Relaxed structures: I4/mmm In(110) on P42/mnm Bi2MgO6(110)

6 cells of In(110) on 1 of Bi2MgO6(110), with [1-11] along [1-10]; the film is strained by +2.8% and −2.1% in the plane and −0.3% along its normal. The learned potential PET-MAD placed the film on the substrate, for up to three pairs of terminations. DFT then relaxed up to 6 Å on each side of the interface, with the rest of the substrate held and the rest of the film rigid, and the same atoms of each slab alone.

The interface (Bi28In30Mg14O84), relaxed in r2SCAN+rVV10:
156
Lattice="6.825 0 0 0 9.7636 0 0 0 48" pbc="T T F"
O 3.411 0 7.08
O 3.395 3.241 7.185
O 3.41 6.523 7.181
O 5.57 1.603 8.345
O 1.311 4.885 8.251
O 5.515 4.88 8.257
O 1.261 1.596 8.369
Bi 3.416 1.639 8.364
Mg 3.411 4.882 8.362
Bi 3.414 8.125 8.363
O 1.259 8.166 8.364
O 5.568 8.167 8.359
Mg 0 0.001 8.638
Bi 0.006 3.227 8.613
Bi 6.824 6.538 8.611
O 3.411 3.244 9.818
O 3.414 6.515 9.816
O 3.42 9.762 9.763
O 6.821 0 10.616
O 6.822 3.287 10.64
O 6.823 6.475 10.638
O 2.086 1.603 11.918
O 4.739 1.604 11.919
Bi 3.412 3.255 11.912
O 2.055 4.881 11.938
O 4.766 4.881 11.939
Bi 3.41 6.508 11.911
O 2.085 8.159 11.92
O 4.739 8.157 11.922
Mg 3.412 9.762 11.88
Bi 0 1.624 11.981
Mg 6.822 4.881 11.98
Bi 0 8.14 11.981
O 0 3.273 13.244
O 0 6.491 13.244
O 0 0 13.284
O 3.413 0 13.996
O 3.413 3.273 14.035
O 3.413 6.491 14.035
Mg 0 0 15.346
O 1.311 1.609 15.346
Bi 3.413 1.628 15.346
O 5.514 1.609 15.346
Bi 0 3.253 15.346
O 1.35 4.882 15.346
Mg 3.413 4.882 15.346
O 5.475 4.882 15.346
Bi 0 6.51 15.346
Bi 3.413 8.135 15.346
O 1.311 8.155 15.346
O 5.514 8.155 15.346
O 3.413 0 16.696
O 3.413 3.273 16.657
O 3.413 6.491 16.657
O 0 0 17.408
O 0 3.273 17.448
O 0 6.491 17.448
Mg 3.413 0 18.758
Bi 0 1.628 18.758
O 2.102 1.609 18.758
O 4.723 1.609 18.758
Bi 3.413 3.253 18.758
Mg 0 4.882 18.758
O 2.062 4.882 18.758
O 4.763 4.882 18.758
Bi 3.413 6.51 18.758
Bi 0 8.135 18.758
O 2.102 8.155 18.758
O 4.723 8.155 18.758
O 0 0 20.108
O 0 3.273 20.069
O 0 6.491 20.069
O 3.413 0 20.821
O 3.413 3.273 20.86
O 3.413 6.491 20.86
Mg 0 0 22.171
O 1.311 1.609 22.171
Bi 3.413 1.628 22.171
O 5.514 1.609 22.171
Bi 0 3.253 22.171
O 1.35 4.882 22.171
Mg 3.413 4.882 22.171
O 5.475 4.882 22.171
Bi 0 6.51 22.171
Bi 3.413 8.135 22.171
O 1.311 8.155 22.171
O 5.514 8.155 22.171
O 3.413 0 23.521
O 3.413 3.273 23.482
O 3.413 6.491 23.482
O 0 0 24.233
O 0 3.273 24.273
O 0 6.491 24.273
Bi 0.078 1.643 25.536
Bi 3.416 3.256 25.586
O 2.116 4.848 25.554
Mg 0.118 4.854 25.593
Bi 3.536 6.497 25.589
Bi 0.107 8.144 25.561
Mg 3.512 0.005 25.665
O 2.197 1.571 25.686
O 2.167 8.221 25.826
O 4.822 1.634 26.04
O 4.958 4.553 26.173
O 5.007 8.446 26.325
O 0.156 6.519 26.936
O 0.304 0.085 27.008
O 0.307 3.116 27.046
O 3.018 3.3 27.824
O 3.449 0.019 27.896
O 2.932 6.348 28.002
Mg 5.453 9.683 28.15
Bi 5.468 3.243 28.397
Bi 5.444 6.483 28.425
Bi 2.061 1.57 28.58
Bi 2.081 8.124 28.581
Mg 2.132 4.8 28.893
O 0.007 4.904 29.215
O 6.179 1.426 29.291
O 6.229 8.224 29.315
O 3.571 1.658 30.289
O 3.66 4.832 30.334
O 3.582 8.09 30.263
O 1.296 3.214 30.784
O 1.303 6.543 30.893
O 1.288 9.759 30.969
In 6.772 1.605 31.29
In 6.799 8.148 31.346
In 0.073 4.868 31.369
In 3.348 9.749 31.541
In 3.264 3.231 31.64
In 3.311 6.48 31.599
In 5.55 3.225 33.614
In 5.523 6.492 33.621
In 5.488 9.754 33.628
In 2.024 1.571 34.067
In 2.044 4.842 34.1
In 2.074 8.101 34.066
In 0.292 3.226 36.298
In 3.704 3.226 36.298
In 0.292 6.48 36.298
In 3.704 6.48 36.298
In 0.292 9.735 36.298
In 3.704 9.735 36.298
In 1.999 1.593 38.626
In 5.411 1.593 38.626
In 1.999 4.848 38.626
In 5.411 4.848 38.626
In 1.999 8.102 38.626
In 5.411 8.102 38.626
In 0.293 3.224 40.954
In 3.705 3.224 40.954
In 0.293 6.479 40.954
In 3.705 6.479 40.954
In 0.293 9.733 40.954
In 3.705 9.733 40.954

The strained slab of I4/mmm In(110) alone (In30), relaxed in r2SCAN+rVV10:
30
Lattice="6.825 0 0 0 9.7636 0 0 0 22.4" pbc="T T F"
In 0.532 3.132 6.307
In 3.958 3.132 6.3
In 0.541 6.386 6.298
In 3.953 6.387 6.306
In 0.543 9.642 6.302
In 3.947 9.64 6.302
In 2.246 1.513 8.711
In 5.654 1.517 8.714
In 2.247 4.765 8.708
In 5.66 4.775 8.718
In 2.243 8.02 8.717
In 5.662 8.028 8.707
In 0.533 3.18 11.203
In 3.946 3.18 11.203
In 0.533 6.435 11.203
In 3.946 6.435 11.203
In 0.533 9.689 11.203
In 3.946 9.689 11.203
In 2.24 1.548 13.531
In 5.653 1.548 13.531
In 2.24 4.802 13.531
In 5.653 4.802 13.531
In 2.24 8.057 13.531
In 5.653 8.057 13.531
In 0.534 3.179 15.859
In 3.947 3.179 15.859
In 0.534 6.433 15.859
In 3.947 6.433 15.859
In 0.534 9.688 15.859
In 3.947 9.688 15.859
